Relaxed structures from a DFT study of the gas-phase silylation RhH(CO)4 + Si2H6 → Rh(SiH3)(CO)4 + SiH4

They can include metastable forms and fragments. Learned potentials proposed many of the starting structures.

A free molecule (4 C, 3 H, 4 O, 1 Rh and 1 Si atoms, singlet), relaxed in ωB97X-D3(BJ):
13
pbc="F F F"
Rh -0.401 -0.466 0.058
C 0.83 -1.037 1.46
O 1.558 -1.354 2.275
C -1.686 -1.964 0.242
O -2.42 -2.821 0.348
C 0.082 -0.798 -1.803
O 0.374 -0.975 -2.888
C -1.653 0.977 0.45
O -2.367 1.834 0.677
Si 1.157 1.344 -0.167
H 1.272 2.12 1.097
H 2.516 0.851 -0.514
H 0.737 2.29 -1.235
